Relaxed structures from a DFT study of rutile TiO2 with 2 Al for Ti and 1 O vacancy in 16 formula units; lowest arrangement found, (110) film strained 50% of the way to the lattice of MoO2

They can include metastable forms, forms that only their symmetry keeps from distorting, and reference structures, such as a clean host or a free molecule. Many lattices were held, and may come from another functional. Learned potentials proposed many of the starting structures, and made any amorphous part.

A crystal, started in the rutile structure (Al2Ti14O31), relaxed in PBEsol while clamped as a (110) film:
{"group": "Cm", "cell": {"a": 11.413, "b": 13.199, "c": 8.724, "beta": 130.85}, "sites": [["Al", "2a", 0.1216, 0, 0.4892], ["Al", "2a", 0.3643, 0, 0.4892], ["O", "2a", 0.0875, 0.5, 0.7046], ["O", "2a", 0.1143, 0, 0.7049], ["O", "2a", 0.149, 0, 0.301], ["O", "2a", 0.3348, 0, 0.6727], ["O", "2a", 0.3403, 0.5, 0.6834], ["O", "2a", 0.4063, 0, 0.3162], ["O", "2a", 0.4067, 0.5, 0.3159], ["O", "4b", 0.0949, 0.2482, 0.1937], ["O", "4b", 0.1226, 0.151, 0.4967], ["O", "4b", 0.1233, 0.4039, 0.01], ["O", "4b", 0.1238, 0.3507, 0.4984], ["O", "4b", 0.1246, 0.0968, 0.9988], ["O", "4b", 0.1499, 0.2499, 0.8036], ["O", "4b", 0.3451, 0.2501, 0.1938], ["O", "4b", 0.3707, 0.4032, 0.9986], ["O", "4b", 0.3721, 0.1517, 0.4966], ["O", "4b", 0.373, 0.3511, 0.4976], ["O", "4b", 0.3831, 0.0961, 0.01], ["O", "4b", 0.4, 0.2497, 0.8037], ["Ti", "2a", 0.0092, 0, 0.022], ["Ti", "2a", 0.1286, 0.5, 0.5451], ["Ti", "2a", 0.2589, 0.5, 0.0343], ["Ti", "2a", 0.2716, 0, 0.0341], ["Ti", "2a", 0.4137, 0.5, 0.5455], ["Ti", "2a", 0.4689, 0, 0.9414], ["Ti", "4b", 0.1215, 0.246, 0.9992], ["Ti", "4b", 0.2403, 0.2466, 0.4979], ["Ti", "4b", 0.3717, 0.254, 0.9992], ["Ti", "4b", 0.4906, 0.2501, 0.4985]]}

A crystal, started in the rutile structure (Al2Ti14O31), relaxed in r2SCAN+rVV10 while clamped as a (110) film:
{"group": "Cm", "cell": {"a": 11.443, "b": 13.19, "c": 8.719, "beta": 131.01}, "sites": [["Al", "2a", 0.122, 0, 0.4896], ["Al", "2a", 0.364, 0, 0.4896], ["O", "2a", 0.0867, 0.5, 0.7038], ["O", "2a", 0.1139, 0, 0.7041], ["O", "2a", 0.1491, 0, 0.3017], ["O", "2a", 0.3346, 0, 0.6727], ["O", "2a", 0.3403, 0.5, 0.6839], ["O", "2a", 0.4047, 0, 0.3161], ["O", "2a", 0.4079, 0.5, 0.3159], ["O", "4b", 0.0948, 0.2476, 0.1938], ["O", "4b", 0.1222, 0.151, 0.497], ["O", "4b", 0.1227, 0.3506, 0.4976], ["O", "4b", 0.1236, 0.4038, 0.011], ["O", "4b", 0.1241, 0.0969, 0.9982], ["O", "4b", 0.1497, 0.25, 0.8035], ["O", "4b", 0.3449, 0.2501, 0.1939], ["O", "4b", 0.3703, 0.4031, 0.9981], ["O", "4b", 0.3717, 0.1515, 0.4969], ["O", "4b", 0.3723, 0.3509, 0.4972], ["O", "4b", 0.3836, 0.0962, 0.0111], ["O", "4b", 0.3998, 0.2494, 0.8036], ["Ti", "2a", 0.0089, 0, 0.0217], ["Ti", "2a", 0.1282, 0.5, 0.5446], ["Ti", "2a", 0.2592, 0.5, 0.034], ["Ti", "2a", 0.2709, 0, 0.0338], ["Ti", "2a", 0.4132, 0.5, 0.5449], ["Ti", "2a", 0.4692, 0, 0.9421], ["Ti", "4b", 0.1221, 0.2463, 0.9993], ["Ti", "4b", 0.2421, 0.2459, 0.4978], ["Ti", "4b", 0.3723, 0.2537, 0.9992], ["Ti", "4b", 0.4923, 0.2499, 0.4983]]}

A crystal, started in the rutile structure (Al2Ti14O31), relaxed in LDA while clamped as a (110) film:
{"group": "Cm", "cell": {"a": 11.341, "b": 13.101, "c": 8.648, "beta": 130.97}, "sites": [["Al", "2a", 0.1213, 0, 0.4891], ["Al", "2a", 0.3639, 0, 0.4891], ["O", "2a", 0.0873, 0.5, 0.7057], ["O", "2a", 0.1148, 0, 0.7059], ["O", "2a", 0.1482, 0, 0.3002], ["O", "2a", 0.3349, 0, 0.6735], ["O", "2a", 0.3408, 0.5, 0.6851], ["O", "2a", 0.4058, 0, 0.3157], ["O", "2a", 0.4061, 0.5, 0.3155], ["O", "4b", 0.0952, 0.2482, 0.1943], ["O", "4b", 0.122, 0.151, 0.4967], ["O", "4b", 0.1232, 0.3509, 0.4985], ["O", "4b", 0.1232, 0.4034, 0.0101], ["O", "4b", 0.1244, 0.0972, 0.9984], ["O", "4b", 0.1495, 0.2499, 0.8031], ["O", "4b", 0.3453, 0.2501, 0.1946], ["O", "4b", 0.3701, 0.4028, 0.9982], ["O", "4b", 0.3716, 0.1515, 0.4967], ["O", "4b", 0.3725, 0.3512, 0.498], ["O", "4b", 0.3831, 0.0967, 0.0102], ["O", "4b", 0.3996, 0.2497, 0.8031], ["Ti", "2a", 0.0077, 0, 0.0195], ["Ti", "2a", 0.1281, 0.5, 0.5448], ["Ti", "2a", 0.2587, 0.5, 0.0321], ["Ti", "2a", 0.2694, 0, 0.032], ["Ti", "2a", 0.4131, 0.5, 0.545], ["Ti", "2a", 0.4696, 0, 0.9432], ["Ti", "4b", 0.1222, 0.2471, 0.9994], ["Ti", "4b", 0.2428, 0.2465, 0.4982], ["Ti", "4b", 0.3724, 0.2529, 0.9994], ["Ti", "4b", 0.493, 0.2501, 0.4986]]}
